Relaxed structures: Cmcm ScSi(010) on P6/mmm ThIr5(0001)

5 cells of ScSi(010) on 3 of ThIr5(0001), with [101] along [11-20]; the film is strained by +4.4% and −4.9% in the plane and +0.7% along its normal. The learned potential PET-MAD placed the film on the substrate, for up to three pairs of terminations. DFT then relaxed up to 6 Å on each side of the interface, with the rest of the substrate held and the rest of the film rigid, and the same atoms of each slab alone.

The interface (45 Ir, 30 Sc, 30 Si and 9 Th atoms), relaxed in r2SCAN+rVV10:
114
Lattice="5.281 0 0 -2.6405 13.7206 0 0 0 38.4" pbc="T T F"
Ir 2.704 1.905 6.572
Ir 0.062 2.667 6.572
Ir 0.064 6.479 6.572
Ir 2.702 7.24 6.572
Ir 2.704 11.052 6.572
Ir 0.062 11.813 6.572
Th 2.648 4.569 6.947
Th 0.007 9.143 6.947
Th -2.633 13.716 6.947
Ir 2.478 -0.001 8.684
Ir -0.162 4.572 8.684
Ir 2.478 9.146 8.684
Ir 4.099 2.098 8.837
Ir 1.458 2.472 8.838
Ir 1.459 6.671 8.837
Ir -1.182 7.046 8.838
Ir -1.182 11.245 8.837
Ir 1.458 11.619 8.838
Ir 2.655 1.447 10.907
Ir 0.015 3.121 10.906
Ir 0.014 6.02 10.907
Ir 2.656 7.695 10.906
Ir 2.655 10.594 10.907
Ir 0.015 12.268 10.906
Th 2.663 4.563 11.189
Th 0.022 9.136 11.189
Th -2.618 13.71 11.189
Ir 1.411 2.365 13.027
Ir -1.257 11.357 12.999
Ir 1.353 6.808 13.072
Ir 2.594 9.13 13.137
Ir 2.616 0.001 13.207
Ir 4.055 2.227 13.173
Ir -0.031 4.572 13.192
Ir -1.302 6.877 13.162
Ir 1.392 11.49 13.169
Th 5.243 0.008 15.024
Th 0.016 9.066 15.212
Ir 2.497 1.629 15.299
Ir 0.312 3.026 15.319
Th 2.78 4.628 15.265
Ir 0.13 6.123 15.317
Ir 2.464 7.661 15.308
Ir 2.927 10.587 15.279
Ir -0.215 12.068 15.265
Ir 1.568 11.666 17.088
Ir 4.268 2.058 17.252
Ir 3.764 6.814 17.334
Ir -0.018 13.697 17.262
Ir -0.065 4.56 17.44
Ir 2.488 9.218 17.503
Ir 1.085 7.054 17.677
Ir -1.067 11.278 17.701
Ir 1.644 2.522 17.847
Sc -2.379 13.703 18.614
Sc 2.268 5.253 19.061
Sc -0.66 8.739 19.101
Si 3.021 0.962 19.287
Si -0.372 5.94 19.458
Sc 1.725 10.957 19.482
Sc 4.676 3.086 19.581
Si 1.96 8.253 19.763
Si -0.934 11.377 20.044
Si 1.944 2.859 20.202
Si 0.711 6.974 21.427
Si 3.255 9.704 21.498
Si 0.578 12.455 21.523
Si 0.626 1.478 21.56
Si 3.297 4.278 21.572
Sc 3.353 6.995 21.96
Sc 3.31 1.421 22.072
Sc 0.594 9.689 22.085
Sc 0.672 4.294 22.154
Sc -2.088 12.503 22.152
Sc 0.631 1.487 24.261
Sc 3.271 4.231 24.261
Sc 0.631 6.975 24.261
Sc 3.271 9.719 24.261
Sc 0.631 12.463 24.261
Si 3.271 1.487 24.88
Si 0.63 4.231 24.88
Si 3.271 6.976 24.88
Si 0.63 9.72 24.88
Si -2.01 12.464 24.88
Si 1.951 0.113 26.454
Si 4.591 2.857 26.454
Si 1.95 5.601 26.454
Si -0.69 8.345 26.454
Si 1.951 11.089 26.454
Sc 4.591 0.112 27.073
Sc 1.951 2.856 27.073
Sc -0.69 5.6 27.073
Sc 1.951 8.344 27.073
Sc -0.69 11.088 27.073
Sc 1.946 0.114 29.195
Sc 4.587 2.858 29.195
Sc 1.946 5.602 29.195
Sc -0.694 8.347 29.195
Sc 1.946 11.091 29.195
Si 4.586 0.117 29.834
Si 1.945 2.861 29.834
Si -0.695 5.605 29.834
Si 1.945 8.349 29.834
Si -0.695 11.093 29.834
Si 0.626 1.487 31.386
Si 3.266 4.231 31.386
Si 0.626 6.976 31.386
Si 3.266 9.72 31.386
Si 0.626 12.464 31.386
Sc 3.267 1.488 31.908
Sc 0.626 4.232 31.908
Sc 3.267 6.976 31.908
Sc 0.626 9.72 31.908
Sc -2.015 12.464 31.908

The strained slab of Cmcm ScSi(010) alone (30 Sc and 30 Si atoms), relaxed in r2SCAN+rVV10:
60
Lattice="5.281 0 0 -2.6405 13.7206 0 0 0 25.6" pbc="T T F"
Sc 2.032 0.154 6.547
Sc 4.672 2.899 6.547
Sc 2.032 5.643 6.547
Sc -0.609 8.387 6.547
Sc 2.032 11.131 6.547
Si 4.672 0.154 6.999
Si 2.032 2.898 6.999
Si -0.609 5.643 6.999
Si 2.032 8.387 6.999
Si -0.609 11.131 6.999
Si 0.712 1.527 8.636
Si 3.352 4.271 8.636
Si 0.712 7.015 8.636
Si 3.352 9.759 8.636
Si 0.712 12.503 8.636
Sc 3.352 1.526 9.232
Sc 0.712 4.271 9.232
Sc 3.352 7.015 9.232
Sc 0.712 9.759 9.232
Sc -1.929 12.503 9.232
Sc 0.712 1.526 11.394
Sc 3.352 4.27 11.394
Sc 0.712 7.014 11.394
Sc 3.352 9.758 11.394
Sc 0.712 12.502 11.394
Si 3.352 1.526 12.014
Si 0.711 4.27 12.014
Si 3.352 7.014 12.014
Si 0.711 9.758 12.014
Si -1.929 12.502 12.014
Si 2.031 0.151 13.587
Si 4.672 2.896 13.587
Si 2.031 5.64 13.587
Si -0.609 8.384 13.587
Si 2.031 11.128 13.587
Sc 4.672 0.15 14.207
Sc 2.031 2.895 14.207
Sc -0.609 5.639 14.207
Sc 2.031 8.383 14.207
Sc -0.609 11.127 14.207
Sc 2.027 0.153 16.328
Sc 4.668 2.897 16.328
Sc 2.027 5.641 16.328
Sc -0.614 8.385 16.328
Sc 2.027 11.129 16.328
Si 4.667 0.155 16.968
Si 2.026 2.9 16.968
Si -0.614 5.644 16.968
Si 2.026 8.388 16.968
Si -0.614 11.132 16.968
Si 0.707 1.526 18.52
Si 3.347 4.27 18.52
Si 0.707 7.014 18.52
Si 3.347 9.758 18.52
Si 0.706 12.502 18.52
Sc 3.347 1.526 19.042
Sc 0.707 4.271 19.042
Sc 3.347 7.015 19.042
Sc 0.707 9.759 19.042
Sc -1.934 12.503 19.042

The interface (45 Ir, 30 Sc, 30 Si and 9 Th atoms), relaxed in r2SCAN+rVV10:
114
Lattice="5.281 0 0 -2.6405 13.7206 0 0 0 38.4" pbc="T T F"
Ir 2.689 0.003 6.558
Ir 1.291 2.237 6.558
Ir 3.94 2.328 6.559
Ir 0.048 4.576 6.558
Ir 3.932 6.811 6.558
Ir 1.299 6.902 6.559
Ir 2.689 9.15 6.558
Ir 1.291 11.384 6.558
Ir -1.342 11.475 6.559
Ir 2.642 1.521 8.648
Ir -0.001 3.05 8.649
Ir 0.001 6.094 8.648
Ir 2.64 7.623 8.649
Ir 2.642 10.668 8.648
Ir -0.001 12.197 8.649
Th 2.646 4.567 8.668
Th 0.006 9.141 8.668
Th -2.635 13.714 8.668
Ir 2.875 0.003 10.808
Ir 1.202 2.084 10.803
Ir 3.843 2.495 10.806
Ir 0.235 4.576 10.808
Ir 3.842 6.657 10.803
Ir 1.203 7.069 10.806
Ir 2.875 9.15 10.808
Ir 1.202 11.231 10.803
Ir -1.438 11.642 10.806
Th 0.005 9.161 12.693
Th 2.539 4.604 12.752
Th -2.52 13.682 12.767
Ir 2.821 1.585 13.024
Ir -0.176 3.006 13.019
Ir -0.148 6.076 13.001
Ir 2.734 7.756 13.04
Ir 2.581 10.51 13.033
Ir 0.175 12.211 13.004
Ir 1.306 2.248 15.037
Ir 1.248 6.886 15.03
Ir -1.298 11.489 15.015
Ir 0.039 4.551 15.143
Ir 2.708 0.021 15.172
Ir 3.853 6.751 15.231
Ir 1.379 11.454 15.235
Ir 3.952 2.31 15.278
Ir 2.662 9.142 15.288
Th -0.013 9.154 16.421
Th 0.192 0.013 16.64
Th 2.471 4.537 16.649
Ir -0.084 5.98 17.41
Ir 0.12 12.298 17.421
Ir 3.053 1.26 17.739
Ir -0.394 3.31 17.741
Ir 3.336 7.919 17.846
Ir 1.952 10.328 17.853
Sc 1.199 7.694 19.302
Sc -1.196 10.592 19.308
Sc 1.326 2.281 19.388
Si 1.034 4.926 19.389
Si -1.019 13.359 19.379
Sc 3.725 5.146 19.518
Sc 1.572 13.145 19.524
Si 3.967 2.284 19.808
Si -1.424 7.844 20.145
Si 1.426 10.44 20.148
Si 2.687 0.887 21.499
Si -0.038 3.678 21.498
Si 2.563 6.467 21.612
Si 0.002 9.141 21.559
Si 2.724 11.815 21.614
Sc 0.044 0.926 22.087
Sc 2.606 3.64 22.084
Sc -0.05 6.365 22.135
Sc 0.055 11.919 22.137
Sc 2.642 9.14 22.257
Sc 2.643 0.909 24.307
Sc 0.003 3.653 24.307
Sc 2.643 6.397 24.307
Sc 0.003 9.142 24.307
Sc 2.643 11.886 24.307
Si 0.002 0.91 24.927
Si 2.643 3.654 24.927
Si 0.002 6.398 24.927
Si 2.643 9.142 24.927
Si 0.002 11.886 24.927
Si 1.322 2.279 26.5
Si 3.963 5.024 26.5
Si 1.322 7.768 26.5
Si -1.318 10.512 26.5
Si 1.322 13.256 26.5
Sc 3.963 2.278 27.119
Sc 1.323 5.022 27.119
Sc -1.318 7.767 27.119
Sc 1.323 10.511 27.119
Sc -1.318 13.255 27.119
Sc 1.318 2.281 29.241
Sc 3.959 5.025 29.241
Sc 1.318 7.769 29.241
Sc -1.323 10.513 29.241
Sc 1.318 13.257 29.241
Si 3.958 2.283 29.88
Si 1.317 5.027 29.88
Si -1.323 7.772 29.88
Si 1.317 10.516 29.88
Si -1.323 13.26 29.88
Si 2.638 0.91 31.432
Si -0.003 3.654 31.432
Si 2.638 6.398 31.432
Si -0.003 9.142 31.432
Si 2.638 11.886 31.432
Sc -0.002 0.91 31.954
Sc 2.638 3.654 31.954
Sc -0.002 6.398 31.954
Sc 2.638 9.143 31.954
Sc -0.002 11.887 31.954
